Relaxed structures: Pmn21 Ag3AsS4(010) on Fm-3m CaF2(111)

1 cell of Ag3AsS4(010) on 4 of CaF2(111), with [001] along [1-21]; the film is strained by +1.4% and −0.7% in the plane and −0.2% along its normal. The learned potential PET-MAD placed the film on the substrate, for up to three pairs of terminations. DFT then relaxed up to 6 Å on each side of the interface, with the rest of the substrate held and the rest of the film rigid, and the same atoms of each slab alone.

The interface (24 Ag, 8 As, 24 Ca, 48 F and 32 S atoms), relaxed in r2SCAN+rVV10:
136
Lattice="0 6.6465 0 -7.6747 0 0 0 0 60.48" pbc="T T F"
F -7.67 0.002 7.659
F -3.833 0.002 7.659
F -5.752 3.325 7.659
F -1.914 3.325 7.659
Ca -5.754 1.106 8.468
Ca -1.917 1.106 8.468
Ca -7.673 4.429 8.468
Ca -3.835 4.429 8.468
F -7.67 2.216 9.258
F -3.833 2.216 9.258
F -5.752 5.539 9.258
F -1.914 5.539 9.258
F -5.756 1.107 10.801
F -1.918 1.107 10.801
F -3.837 4.431 10.801
F 0 4.431 10.801
Ca -3.841 2.215 11.585
Ca -0.004 2.215 11.585
Ca -5.76 5.538 11.585
Ca -1.922 5.538 11.585
F -5.756 3.322 12.373
F -1.919 3.322 12.373
F -3.837 6.645 12.373
F 0 6.645 12.373
F -3.837 2.216 13.944
F 0 2.216 13.944
F -5.756 5.539 13.944
F -1.919 5.539 13.944
Ca -3.837 0 14.727
Ca 0 0 14.727
Ca -5.756 3.323 14.727
Ca -1.919 3.323 14.727
F -5.756 1.108 15.511
F -1.919 1.108 15.511
F -3.837 4.431 15.511
F 0 4.431 15.511
F -3.837 0 17.077
F 0 0 17.077
F -5.756 3.323 17.077
F -1.919 3.323 17.077
Ca -5.756 1.108 17.861
Ca -1.919 1.108 17.861
Ca -3.837 4.431 17.861
Ca 0 4.431 17.861
F -3.837 2.216 18.644
F 0 2.216 18.644
F -5.756 5.539 18.644
F -1.919 5.539 18.644
F -5.752 1.108 20.21
F -1.921 1.108 20.209
F -7.674 4.416 20.212
F -3.837 4.413 20.209
Ca -7.674 2.21 20.992
Ca -3.837 2.204 21.001
Ca -5.754 5.528 20.986
Ca -1.919 5.528 20.986
F -7.673 0.002 21.745
F -5.752 3.31 21.802
F -1.921 3.31 21.802
F -3.836 6.625 21.762
F -7.673 2.176 23.349
F -5.78 5.567 23.302
F -1.891 5.565 23.302
F -3.836 2.125 23.356
Ca -5.758 3.307 24.138
Ca -1.913 3.306 24.137
Ca -7.673 6.623 24.074
Ca -3.835 6.609 24.094
F -3.835 4.412 24.646
F -7.671 4.441 24.848
F -5.784 1.035 25.037
F -1.886 1.034 25.036
S -1.988 4.278 27.048
S -5.675 4.278 27.053
Ag -5.824 0.032 27.483
Ag -1.833 0.03 27.491
S -3.829 1.469 28.059
As -3.83 3.666 28.075
Ag -7.673 3.778 28.533
S -7.665 1.202 28.717
S -3.821 4.575 30.077
Ag -3.825 0.522 30.414
As -7.662 0.283 30.72
S -7.66 4.751 30.842
Ag -5.51 3.435 31.503
Ag -2.134 3.433 31.508
S -5.89 0.99 31.811
S -1.761 0.986 31.811
S -5.598 4.306 33.936
S -2.05 4.308 33.939
Ag -5.928 0.114 34.225
Ag -1.712 0.143 34.239
S -3.837 1.419 35.036
As -3.824 3.609 35.039
Ag -7.654 3.828 35.323
S -7.646 1.224 35.676
S -3.803 4.548 37.023
Ag -3.824 0.494 37.384
As -7.662 0.289 37.66
S -7.665 4.747 37.671
Ag -2.088 3.44 38.472
Ag -5.544 3.464 38.459
S -5.89 0.99 38.764
S -1.761 0.986 38.763
S -5.598 4.306 40.889
S -2.05 4.308 40.892
Ag -5.928 0.114 41.178
Ag -1.712 0.143 41.192
S -3.837 1.419 41.989
As -3.824 3.609 41.992
Ag -7.654 3.828 42.275
S -7.646 1.224 42.629
S -3.803 4.548 43.976
Ag -3.824 0.494 44.337
As -7.662 0.289 44.613
S -7.665 4.747 44.624
Ag -2.088 3.44 45.425
Ag -5.544 3.464 45.412
S -5.89 0.99 45.716
S -1.761 0.986 45.716
S -5.598 4.306 47.841
S -2.05 4.308 47.844
Ag -5.928 0.114 48.13
Ag -1.712 0.143 48.145
S -3.827 1.421 48.919
As -3.824 3.613 48.912
Ag -7.665 3.761 49.361
S -7.647 1.144 49.637
S -3.821 4.59 50.881
Ag -3.823 0.623 51.335
As -7.66 0.254 51.673
S -7.657 4.707 51.741
Ag -5.598 3.153 51.829
Ag -2.043 3.154 51.832
S -5.902 0.935 52.784
S -1.743 0.934 52.784

The strained slab of Pmn21 Ag3AsS4(010) alone (24 Ag, 8 As and 32 S atoms), relaxed in r2SCAN+rVV10:
64
Lattice="0 6.6465 0 -7.6747 0 0 0 0 40.32" pbc="T T F"
S -5.587 4.217 7.22
S -2.041 4.216 7.221
Ag -5.857 6.447 8.157
Ag -1.779 6.447 8.16
S -3.817 1.357 8.288
As -3.814 3.559 8.322
Ag -7.652 3.909 8.651
S -7.654 1.235 9.103
S -3.811 4.46 10.353
Ag -3.814 0.42 10.665
As -7.651 0.254 11.072
S -7.652 4.708 11.076
Ag -5.527 3.412 11.835
Ag -2.104 3.409 11.844
S -5.878 0.947 12.147
S -1.749 0.942 12.147
S -5.587 4.262 14.272
S -2.038 4.265 14.275
Ag -5.916 0.07 14.561
Ag -1.701 0.1 14.575
S -3.826 1.376 15.372
As -3.813 3.566 15.375
Ag -7.643 3.784 15.659
S -7.635 1.181 16.012
S -3.792 4.505 17.359
Ag -3.813 0.45 17.72
As -7.651 0.245 17.996
S -7.654 4.703 18.007
Ag -5.532 3.421 18.795
Ag -2.076 3.397 18.808
S -5.878 0.947 19.099
S -1.749 0.942 19.099
S -5.587 4.262 21.224
S -2.038 4.265 21.227
Ag -5.916 0.07 21.514
Ag -1.701 0.1 21.528
S -3.826 1.376 22.324
As -3.813 3.566 22.328
Ag -7.643 3.784 22.611
S -7.635 1.181 22.964
S -3.792 4.505 24.311
Ag -3.813 0.45 24.672
As -7.651 0.245 24.948
S -7.654 4.703 24.959
Ag -5.532 3.421 25.747
Ag -2.076 3.397 25.761
S -5.878 0.947 26.052
S -1.749 0.942 26.052
S -5.587 4.262 28.177
S -2.038 4.265 28.18
Ag -5.916 0.07 28.466
Ag -1.701 0.1 28.48
As -3.813 3.57 29.248
S -3.816 1.378 29.255
Ag -7.653 3.718 29.697
S -7.636 1.1 29.973
S -3.81 4.546 31.217
Ag -3.812 0.58 31.671
As -7.648 0.211 32.009
S -7.646 4.663 32.077
Ag -5.587 3.109 32.165
Ag -2.032 3.111 32.167
S -5.89 0.892 33.119
S -1.732 0.89 33.119
